Relaxed structures from a DFT study of SiH3(NMe2) adsorbed on Si0.5Ge0.5(100)-(2×1), with one Cl on each dimer atom

They can include metastable forms and reference structures, such as a clean host or a free molecule. Learned potentials proposed many of the starting structures, and made any amorphous part.

A slab (C2Cl8Ge28H25NSi29), relaxed in r2SCAN+rVV10 with the first 32 atoms held:
93
Lattice="11.0667 0 0 0 11.0667 0 0 0 32" pbc="T T F"
H 3.596 0.844 5.008
H 9.13 0.837 5.006
H 4.705 1.918 5.013
H 10.255 1.961 5.027
H 0.814 3.579 5.035
H 6.37 3.603 5.013
H 1.926 4.693 5.019
H 7.489 4.716 5.039
H 9.122 6.337 5.039
H 3.593 6.367 5
H 4.722 7.495 5.027
H 10.248 7.492 5.04
H 0.82 9.111 5.042
H 6.348 9.117 5.04
H 1.931 10.231 5.012
H 7.464 10.232 5.009
Ge 2.767 0 5.954
Ge 8.3 0 5.954
Si 0 2.767 5.954
Ge 5.533 2.767 5.954
Ge 2.767 5.533 5.954
Si 8.3 5.533 5.954
Si 0 8.3 5.954
Si 5.533 8.3 5.954
Si 1.383 1.383 7.337
Ge 6.917 1.383 7.337
Si 4.15 4.15 7.337
Ge 9.683 4.15 7.337
Si 1.383 6.917 7.337
Si 6.917 6.917 7.337
Ge 4.15 9.683 7.337
Ge 9.683 9.683 7.337
Si 2.725 2.804 8.668
Si 0.047 5.513 8.696
Ge 5.537 5.532 8.717
Ge 2.753 8.281 8.735
Si 8.258 8.301 8.682
Si 5.546 11.047 8.708
Ge 0.001 0.044 8.757
Ge 8.332 2.743 8.78
Ge 4.114 1.381 9.985
Ge 9.661 6.897 9.985
Si 1.364 4.125 10.119
Si 6.938 4.163 10.062
Si 1.4 9.702 10.06
Si 9.715 1.4 10.217
Ge 4.163 6.923 10.207
Ge 6.905 9.666 10.155
Ge 5.538 2.771 11.366
Si 8.283 5.541 11.373
Ge 11.053 8.321 11.364
Si 2.769 11.057 11.376
Si 0.034 2.766 11.567
Ge 2.728 5.49 11.586
Si 5.538 8.308 11.626
Ge 8.337 11.061 11.615
Si 1.435 1.297 12.826
Si 6.969 6.846 12.839
Si 4.104 9.768 12.846
Ge 6.833 1.416 12.93
Ge 4.218 4.097 12.925
Ge 9.653 4.228 12.865
Ge 1.294 6.962 12.913
Si 9.772 9.628 12.895
Si 5.013 0.445 14.129
Ge 3.27 2.186 14.113
Ge 7.752 3.334 14.132
Si 6.029 5.103 14.115
Si 10.551 6.036 14.147
Ge 8.812 7.777 14.084
Ge 2.248 8.877 14.088
Si 0.482 10.607 14.078
Cl 11.054 0.068 15.995
Cl 5.541 5.653 16.025
Cl 2.732 2.702 16.144
Cl 11.017 5.547 16.078
Cl 8.259 8.31 16.112
Cl 2.754 8.373 16.131
Cl 5.492 10.99 16.05
Cl 8.254 2.868 16.185
H 5.946 8.302 18.044
H 7.355 6.321 18.421
H 2.784 6.184 18.558
H 4.29 8.306 18.662
H 4.161 4.195 18.942
N 5.33 6.505 18.933
C 5.302 7.952 18.86
H 6.637 4.88 19.15
C 6.654 5.97 19.188
Si 3.917 5.608 19.325
H 5.653 8.423 19.79
H 7.048 6.278 20.167
H 3.535 5.626 20.769

A slab (C2Cl8Ge28H25NSi29), relaxed in r2SCAN+rVV10 with the first 32 atoms held:
93
Lattice="11.0667 0 0 0 11.0667 0 0 0 32" pbc="T T F"
H 3.596 0.844 5.008
H 9.13 0.837 5.006
H 4.705 1.918 5.013
H 10.255 1.961 5.027
H 0.814 3.579 5.035
H 6.37 3.603 5.013
H 1.926 4.693 5.019
H 7.489 4.716 5.039
H 9.122 6.337 5.039
H 3.593 6.367 5
H 4.722 7.495 5.027
H 10.248 7.492 5.04
H 0.82 9.111 5.042
H 6.348 9.117 5.04
H 1.931 10.231 5.012
H 7.464 10.232 5.009
Ge 2.767 0 5.954
Ge 8.3 0 5.954
Si 0 2.767 5.954
Ge 5.533 2.767 5.954
Ge 2.767 5.533 5.954
Si 8.3 5.533 5.954
Si 0 8.3 5.954
Si 5.533 8.3 5.954
Si 1.383 1.383 7.337
Ge 6.917 1.383 7.337
Si 4.15 4.15 7.337
Ge 9.683 4.15 7.337
Si 1.383 6.917 7.337
Si 6.917 6.917 7.337
Ge 4.15 9.683 7.337
Ge 9.683 9.683 7.337
Si 2.725 2.804 8.667
Si 0.047 5.514 8.696
Ge 5.537 5.532 8.717
Ge 2.752 8.281 8.736
Si 8.259 8.301 8.682
Si 5.546 11.047 8.708
Ge 0.001 0.044 8.757
Ge 8.332 2.743 8.78
Ge 4.114 1.381 9.984
Ge 9.66 6.897 9.987
Si 1.364 4.125 10.119
Si 6.938 4.163 10.062
Si 1.399 9.702 10.061
Si 9.715 1.4 10.217
Ge 4.163 6.923 10.208
Ge 6.905 9.666 10.156
Ge 5.538 2.77 11.364
Si 8.282 5.54 11.375
Ge 11.052 8.322 11.367
Si 2.769 11.057 11.375
Si 0.033 2.767 11.567
Ge 2.727 5.491 11.586
Si 5.539 8.308 11.627
Ge 8.338 11.061 11.616
Si 1.434 1.297 12.825
Si 6.97 6.848 12.843
Si 4.105 9.769 12.844
Ge 6.834 1.416 12.929
Ge 4.22 4.098 12.922
Ge 9.653 4.228 12.867
Ge 1.295 6.962 12.916
Si 9.771 9.627 12.899
Si 5.015 0.445 14.128
Ge 3.273 2.185 14.107
Ge 7.751 3.334 14.132
Si 6.028 5.103 14.116
Si 10.55 6.037 14.149
Ge 8.81 7.778 14.093
Ge 2.25 8.878 14.088
Si 0.482 10.607 14.079
Cl 11.055 0.067 15.997
Cl 5.514 5.628 16.026
Cl 2.729 2.692 16.143
Cl 11.025 5.543 16.079
Cl 8.242 8.297 16.116
Cl 2.775 8.393 16.13
Cl 5.491 10.997 16.05
Cl 8.247 2.864 16.186
H 2.835 5.156 17.953
H 4.826 3.769 18.372
H 2.78 6.794 18.618
H 4.882 8.334 18.587
C 3.146 5.783 18.799
N 4.59 5.779 18.922
H 6.879 6.982 19.012
C 5.139 4.458 19.165
H 6.229 4.495 19.164
Si 5.452 7.199 19.357
H 2.651 5.397 19.702
H 4.807 4.038 20.124
H 5.387 7.565 20.805

A slab (C2Cl8Ge28H25NSi29), relaxed in r2SCAN+rVV10 with the first 32 atoms held:
93
Lattice="11.0667 0 0 0 11.0667 0 0 0 32" pbc="T T F"
H 3.596 0.844 5.008
H 9.13 0.837 5.006
H 4.705 1.918 5.013
H 10.255 1.961 5.027
H 0.814 3.579 5.035
H 6.37 3.603 5.013
H 1.926 4.693 5.019
H 7.489 4.716 5.039
H 9.122 6.337 5.039
H 3.593 6.367 5
H 4.722 7.495 5.027
H 10.248 7.492 5.04
H 0.82 9.111 5.042
H 6.348 9.117 5.04
H 1.931 10.231 5.012
H 7.464 10.232 5.009
Ge 2.767 0 5.954
Ge 8.3 0 5.954
Si 0 2.767 5.954
Ge 5.533 2.767 5.954
Ge 2.767 5.533 5.954
Si 8.3 5.533 5.954
Si 0 8.3 5.954
Si 5.533 8.3 5.954
Si 1.383 1.383 7.337
Ge 6.917 1.383 7.337
Si 4.15 4.15 7.337
Ge 9.683 4.15 7.337
Si 1.383 6.917 7.337
Si 6.917 6.917 7.337
Ge 4.15 9.683 7.337
Ge 9.683 9.683 7.337
Si 2.725 2.804 8.668
Si 0.047 5.513 8.697
Ge 5.537 5.532 8.717
Ge 2.754 8.28 8.734
Si 8.259 8.3 8.682
Si 5.546 11.048 8.71
Ge 0.001 0.043 8.756
Ge 8.331 2.743 8.779
Ge 4.114 1.383 9.988
Ge 9.661 6.896 9.988
Si 1.366 4.125 10.122
Si 6.938 4.162 10.06
Si 1.401 9.701 10.056
Si 9.715 1.401 10.215
Ge 4.162 6.921 10.208
Ge 6.904 9.664 10.156
Ge 5.537 2.776 11.369
Si 8.28 5.538 11.374
Ge 11.057 8.321 11.363
Si 2.768 11.056 11.375
Si 0.033 2.766 11.567
Ge 2.728 5.491 11.592
Si 5.536 8.304 11.627
Ge 8.338 11.061 11.61
Si 1.433 1.295 12.825
Si 6.969 6.845 12.842
Si 4.102 9.765 12.844
Ge 6.834 1.414 12.925
Ge 4.219 4.099 12.938
Ge 9.653 4.228 12.866
Ge 1.293 6.962 12.92
Si 9.771 9.625 12.887
Si 5.015 0.442 14.122
Ge 3.27 2.179 14.112
Ge 7.759 3.324 14.133
Si 6.039 5.098 14.126
Si 10.539 6.045 14.146
Ge 8.804 7.787 14.084
Ge 2.247 8.878 14.093
Si 0.477 10.604 14.074
Cl 11.047 0.061 15.996
Cl 5.571 5.643 16.043
Cl 5.5 10.98 16.04
Cl 2.722 2.678 16.145
Cl 10.995 5.556 16.081
Cl 2.753 8.402 16.143
Cl 8.255 8.351 16.101
Cl 8.265 2.831 16.181
H 8.655 11.01 17.978
H 10.102 9.06 18.425
H 5.551 8.879 18.54
H 7.018 11.024 18.646
C 8.039 10.686 18.827
H 6.945 6.918 18.998
N 8.083 9.244 18.962
H 9.408 7.641 19.216
C 9.415 8.732 19.215
Si 6.676 8.336 19.342
H 8.41 0.131 19.727
H 9.818 9.077 20.177
H 6.264 8.382 20.777

A slab (C2Cl8Ge28H25NSi29), relaxed in r2SCAN+rVV10 with the first 32 atoms held:
93
Lattice="11.0667 0 0 0 11.0667 0 0 0 32" pbc="T T F"
H 3.596 0.844 5.008
H 9.13 0.837 5.006
H 4.705 1.918 5.013
H 10.255 1.961 5.027
H 0.814 3.579 5.035
H 6.37 3.603 5.013
H 1.926 4.693 5.019
H 7.489 4.716 5.039
H 9.122 6.337 5.039
H 3.593 6.367 5
H 4.722 7.495 5.027
H 10.248 7.492 5.04
H 0.82 9.111 5.042
H 6.348 9.117 5.04
H 1.931 10.231 5.012
H 7.464 10.232 5.009
Ge 2.767 0 5.954
Ge 8.3 0 5.954
Si 0 2.767 5.954
Ge 5.533 2.767 5.954
Ge 2.767 5.533 5.954
Si 8.3 5.533 5.954
Si 0 8.3 5.954
Si 5.533 8.3 5.954
Si 1.383 1.383 7.337
Ge 6.917 1.383 7.337
Si 4.15 4.15 7.337
Ge 9.683 4.15 7.337
Si 1.383 6.917 7.337
Si 6.917 6.917 7.337
Ge 4.15 9.683 7.337
Ge 9.683 9.683 7.337
Si 2.725 2.805 8.668
Si 0.047 5.513 8.698
Ge 5.537 5.533 8.716
Ge 2.753 8.28 8.736
Si 8.259 8.301 8.682
Si 5.546 11.048 8.71
Ge 0.002 0.043 8.756
Ge 8.332 2.743 8.779
Ge 4.113 1.383 9.987
Ge 9.661 6.897 9.988
Si 1.366 4.125 10.122
Si 6.937 4.165 10.059
Si 1.4 9.702 10.059
Si 9.717 1.4 10.214
Ge 4.163 6.921 10.208
Ge 6.905 9.664 10.155
Ge 5.537 2.778 11.364
Si 8.28 5.539 11.374
Ge 11.056 8.321 11.367
Si 2.768 11.056 11.376
Si 0.036 2.764 11.567
Ge 2.729 5.49 11.592
Si 5.537 8.305 11.627
Ge 8.34 11.06 11.609
Si 1.435 1.296 12.829
Si 6.968 6.845 12.845
Si 4.103 9.767 12.842
Ge 6.832 1.414 12.916
Ge 4.218 4.096 12.936
Ge 9.654 4.227 12.862
Ge 1.297 6.964 12.921
Si 9.773 9.629 12.894
Si 5.024 0.437 14.122
Ge 3.279 2.172 14.113
Ge 7.758 3.322 14.126
Si 6.038 5.094 14.124
Si 10.549 6.035 14.146
Ge 8.812 7.778 14.083
Ge 2.252 8.88 14.096
Si 0.48 10.606 14.081
Cl 11.04 0.062 15.998
Cl 5.564 5.628 16.043
Cl 5.542 10.993 16.034
Cl 11.009 5.538 16.076
Cl 8.243 8.313 16.101
Cl 2.774 8.413 16.143
Cl 2.742 2.665 16.152
Cl 8.264 2.837 16.177
H 8.251 0.374 17.999
H 6.25 1.751 18.417
H 6.205 8.245 18.585
H 8.304 9.795 18.643
C 7.931 10.802 18.832
N 6.485 10.799 18.934
H 4.201 9.586 19.012
H 4.839 1.009 19.18
C 5.93 1.047 19.194
Si 5.627 9.373 19.359
H 8.412 0.112 19.747
H 6.25 1.452 20.165
H 5.691 9.001 20.805
